Relaxed structures: Pm-3m SrTiO3(100) on R-3m RbLaO2(10-14)

2 cells of SrTiO3(100) on 1 of RbLaO2(10-14), with [010] along [1-210]; the film is strained by −0.2% and −4.6% in the plane and +1.8% along its normal. The learned potential PET-MAD placed the film on the substrate, for up to three pairs of terminations. DFT then relaxed up to 6 Å on each side of the interface, with the rest of the substrate held and the rest of the film rigid, and the same atoms of each slab alone.

The interface (7 La, 44 O, 7 Rb, 10 Sr and 10 Ti atoms), relaxed in r2SCAN+rVV10:
78
Lattice="3.7224 0 0 0 7.7844 0 0 0 50.4" pbc="T T F"
Rb 0.004 4.903 7.133
O 1.86 7.276 7.335
La 3.721 0.943 7.45
O 1.861 2.611 7.633
O 0.003 1.218 9.775
La 1.858 2.841 10.001
Rb 1.865 6.656 10.069
O 0 4.396 10.28
O 1.861 2.97 12.492
Rb 0 0.664 12.73
La 0 4.557 12.73
O 1.861 6.144 12.968
O 0 4.75 15.18
Rb 1.861 2.445 15.418
La 1.861 6.337 15.418
O 0 0.139 15.656
O 1.861 6.53 17.867
La 0 0.332 18.105
Rb 0 4.224 18.105
O 1.861 1.919 18.343
O 0.001 0.515 20.512
La 1.862 2.077 20.808
Rb 1.863 5.928 20.779
O 0.001 3.628 21.141
O 1.863 2.132 23.305
Rb 0.002 7.669 23.295
O 1.863 5.468 23.506
La 0.001 3.758 23.608
O 0.002 1.844 25.333
Ti 1.862 5.771 25.382
O 1.863 7.648 25.441
Ti 1.862 1.808 25.475
O 1.864 3.73 25.53
O 0.002 5.604 25.514
O 1.863 1.767 27.39
Sr 0.002 3.794 27.442
Sr 0.001 7.624 27.438
O 1.863 5.736 27.463
O 0.002 1.799 29.372
Ti 1.862 1.813 29.427
O 1.863 3.74 29.398
O 0.002 5.688 29.436
Ti 1.864 5.712 29.392
O 1.863 7.654 29.43
O 1.863 1.81 31.388
Sr 0.002 3.756 31.388
O 1.863 5.702 31.388
Sr 0.002 7.649 31.388
O 0.002 1.81 33.374
Ti 1.863 1.81 33.374
O 1.863 3.756 33.374
O 0.002 5.702 33.374
Ti 1.863 5.702 33.374
O 1.863 7.649 33.374
O 1.863 1.81 35.36
Sr 0.002 3.756 35.36
O 1.863 5.702 35.36
Sr 0.002 7.649 35.36
O 0.002 1.81 37.346
Ti 1.863 1.81 37.346
O 1.863 3.756 37.346
O 0.002 5.702 37.346
Ti 1.863 5.702 37.346
O 1.863 7.649 37.346
O 1.863 1.808 39.312
Sr 0.002 3.757 39.282
O 1.863 5.701 39.312
Sr 0.002 7.649 39.282
O 0.002 1.8 41.291
Ti 1.862 1.814 41.346
O 1.863 3.751 41.317
O 0.002 5.692 41.291
Ti 1.862 5.706 41.346
O 1.863 7.643 41.317
Sr 0.002 3.759 43.111
Sr 0.002 7.651 43.111
O 1.863 1.807 43.283
O 1.863 5.699 43.283

The strained slab of Pm-3m SrTiO3(100) alone (30 O, 10 Sr and 10 Ti atoms), relaxed in r2SCAN+rVV10:
50
Lattice="3.7224 0 0 0 7.7844 0 0 0 32" pbc="T T F"
O 0.002 1.73 7.002
O 0.002 5.623 7.002
Ti 1.864 1.868 7.263
O 1.863 3.698 7.304
Ti 1.865 5.761 7.263
O 1.863 7.59 7.304
O 1.863 1.785 9.142
Sr 0.003 3.782 9.066
O 1.864 5.677 9.142
Sr 0.003 7.674 9.066
O 0.002 1.749 11.115
Ti 1.864 1.838 11.14
O 1.863 3.725 11.145
O 0.002 5.641 11.115
Ti 1.864 5.73 11.14
O 1.863 7.617 11.145
O 1.863 1.807 13.102
Sr 0.002 3.753 13.102
O 1.863 5.699 13.102
Sr 0.002 7.646 13.102
O 0.002 1.807 15.088
Ti 1.863 1.807 15.088
O 1.863 3.753 15.088
O 0.002 5.699 15.088
Ti 1.863 5.699 15.088
O 1.863 7.646 15.088
O 1.863 1.807 17.074
Sr 0.002 3.753 17.074
O 1.863 5.699 17.074
Sr 0.002 7.646 17.074
O 0.002 1.807 19.06
Ti 1.863 1.807 19.06
O 1.863 3.753 19.06
O 0.002 5.699 19.06
Ti 1.863 5.699 19.06
O 1.863 7.646 19.06
O 1.863 1.805 21.027
Sr 0.002 3.754 20.996
O 1.863 5.698 21.027
Sr 0.002 7.646 20.996
O 0.002 1.797 23.006
O 1.863 3.748 23.032
O 0.002 5.689 23.006
O 1.863 7.64 23.032
Ti 1.862 1.81 23.06
Ti 1.862 5.703 23.06
Sr 0.002 3.755 24.826
Sr 0.002 7.648 24.826
O 1.863 1.804 24.998
O 1.863 5.696 24.998

The interface (7 La, 44 O, 7 Rb, 10 Sr and 10 Ti atoms), relaxed in r2SCAN+rVV10:
78
Lattice="3.7224 0 0 0 7.7844 0 0 0 50.4" pbc="T T F"
Rb 0.004 4.903 6.786
O 1.86 7.276 6.988
La 3.721 0.943 7.104
O 1.861 2.611 7.286
O 0.003 1.218 9.428
La 1.858 2.841 9.654
Rb 1.865 6.656 9.722
O 0 4.396 9.933
O 1.861 2.97 12.145
Rb 0 0.664 12.383
La 0 4.557 12.383
O 1.861 6.144 12.621
O 0 4.75 14.833
Rb 1.861 2.445 15.071
La 1.861 6.337 15.071
O 0 0.139 15.309
O 1.861 6.53 17.521
La 0 0.332 17.759
Rb 0 4.224 17.759
O 1.861 1.919 17.997
O 0.001 0.522 20.184
Rb 1.856 5.971 20.413
La 1.86 2.092 20.457
O 3.721 3.658 20.666
O 1.859 2.275 23.006
Rb 3.709 7.725 22.987
La 3.72 3.924 23.121
O 1.859 5.443 23.276
O 3.722 3.811 25.562
Sr 1.86 1.916 25.73
O 0.001 7.768 25.657
Sr 1.86 5.796 25.761
O 0 1.909 27.619
O 1.861 3.841 27.558
Ti 3.721 3.848 27.615
O 0 5.784 27.596
Ti 3.721 7.751 27.56
O 1.861 7.739 27.661
Sr 1.861 1.874 29.616
O 0 3.851 29.577
Sr 1.86 5.826 29.615
O 0 7.737 29.616
O 0 1.902 31.571
Ti 0 3.849 31.571
O 1.861 3.849 31.571
O 0 5.795 31.571
Ti 0 7.741 31.571
O 1.861 7.741 31.571
Sr 1.861 1.902 33.557
O 0 3.849 33.557
Sr 1.861 5.795 33.557
O 0 7.741 33.557
O 0 1.902 35.543
Ti 0 3.849 35.543
O 1.861 3.849 35.543
O 0 5.795 35.543
Ti 0 7.741 35.543
O 1.861 7.741 35.543
Sr 1.861 1.902 37.529
O 0 3.849 37.529
Sr 1.861 5.795 37.529
O 0 7.741 37.529
O 1.863 0.049 39.521
O 0.003 1.946 39.488
Ti 3.72 3.801 39.486
O 1.863 3.941 39.521
O 0.003 5.838 39.488
Ti 3.72 7.693 39.486
O 0 3.87 41.484
O 0 7.763 41.484
Sr 1.862 1.865 41.554
Sr 1.862 5.757 41.554
O 0.002 1.954 43.336
O 0.002 5.846 43.336
Ti 0.003 3.782 43.359
Ti 0.003 7.674 43.359
O 1.864 0.03 43.629
O 1.864 3.922 43.629

The strained slab of Pm-3m SrTiO3(100) alone (30 O, 10 Sr and 10 Ti atoms), relaxed in r2SCAN+rVV10:
50
Lattice="3.7224 0 0 0 7.7844 0 0 0 32" pbc="T T F"
O 0.001 3.845 6.995
O 0.001 7.737 6.995
Sr 1.861 1.899 7.171
Sr 1.861 5.791 7.171
Ti 0 3.845 8.937
Ti 0 7.737 8.937
O 0.001 1.898 8.97
O 1.862 3.844 8.985
O 0.001 5.791 8.97
O 1.862 7.736 8.985
Sr 1.861 1.899 10.999
O 0 3.845 10.965
Sr 1.861 5.791 10.999
O 0 7.737 10.965
O 0 1.899 12.94
Ti 0 3.845 12.94
O 1.862 3.845 12.94
O 0 5.791 12.94
Ti 0 7.737 12.94
O 1.862 7.737 12.94
Sr 1.862 1.899 14.925
O 0 3.845 14.925
Sr 1.862 5.791 14.925
O 0 7.737 14.925
O 0 1.899 16.911
Ti 0 3.845 16.911
O 1.862 3.845 16.911
O 0 5.791 16.911
Ti 0 7.737 16.911
O 1.862 7.737 16.911
Sr 1.862 1.899 18.897
O 0 3.845 18.897
Sr 1.862 5.791 18.897
O 0 7.737 18.897
O 1.863 0.045 20.889
O 0.003 1.943 20.857
Ti 3.72 3.798 20.855
O 1.863 3.938 20.889
O 0.003 5.835 20.857
Ti 3.72 7.69 20.855
Sr 1.863 1.861 22.922
O 0.001 3.867 22.852
Sr 1.863 5.754 22.922
O 0.001 7.759 22.852
O 0.003 1.951 24.705
Ti 0.003 3.779 24.727
O 0.003 5.843 24.705
Ti 0.003 7.671 24.727
O 1.865 0.027 24.997
O 1.865 3.919 24.997
